Relaxed point defects in Hf3ZrN (Cm)

Each is one defect in a periodic cell, named by the atoms that it adds and removes. Nearby atoms may have rearranged, and its site needn't be the most stable one. Unless it was free, the lattice is the bulk crystal's, which may come from another functional.

One N vacancy (Hf36N11Zr12), relaxed in r2SCAN:
59
Lattice="-10.3594 0 -0.0062 5.1797 9.6301 0.0031 0.015 0 -11.3176" pbc="T T T"
Hf -7.786 1.591 -10.356
Hf -2.603 4.768 -10.353
Hf 2.577 4.862 -10.35
Hf -2.606 8.039 -10.353
Hf -2.611 1.632 -10.343
Hf 2.569 7.998 -10.34
N -3.972 3.21 -9.457
N 1.207 6.42 -9.454
N -6.523 0 -9.449
N -1.252 3.193 -9.442
N -6.431 6.437 -9.445
Hf -5.202 1.598 -8.619
Hf -0.017 1.611 -8.566
Hf -5.212 4.816 -8.611
Hf -0.033 4.814 -8.608
Hf -5.197 8.019 -8.569
Hf -0.022 8.032 -8.616
Hf -7.787 0 -7.629
Hf -2.631 3.205 -7.645
Hf 2.549 6.425 -7.642
Zr -2.615 0 -7.485
Zr -7.799 3.195 -7.496
Zr -2.62 6.435 -7.493
Hf -10.322 0 -5.687
Zr -5.25 0 -5.686
Hf -5.167 3.202 -5.663
Zr -0.063 3.217 -5.677
Zr -5.243 6.413 -5.68
Hf 0.013 6.428 -5.66
Hf -7.796 1.575 -4.67
Hf -2.615 1.634 -4.687
Hf -2.618 4.774 -4.688
Hf 2.562 4.856 -4.685
Hf 2.565 7.996 -4.683
Hf -2.617 8.055 -4.667
N -9.158 0 -3.805
N -6.455 0 -3.771
N -3.98 3.203 -3.799
N -1.27 3.207 -3.778
N -6.45 6.423 -3.781
N 1.2 6.427 -3.796
Hf -0.032 1.602 -2.955
Hf -5.215 4.813 -2.955
Hf -0.035 4.817 -2.952
Hf -5.212 8.028 -2.958
Hf -5.215 1.598 -2.948
Hf -0.035 8.033 -2.945
Hf -7.835 0 -1.964
Hf -2.635 3.204 -1.983
Hf 2.545 6.426 -1.98
Zr -2.618 0 -1.797
Zr -7.799 3.216 -1.832
Zr -2.619 6.414 -1.829
Hf -10.335 0 -0.028
Zr -5.241 0 -0.013
Hf -5.171 3.205 -0.005
Zr -0.049 3.186 -0.005
Zr -5.228 6.444 -0.008
Hf 0.009 6.425 -0.001
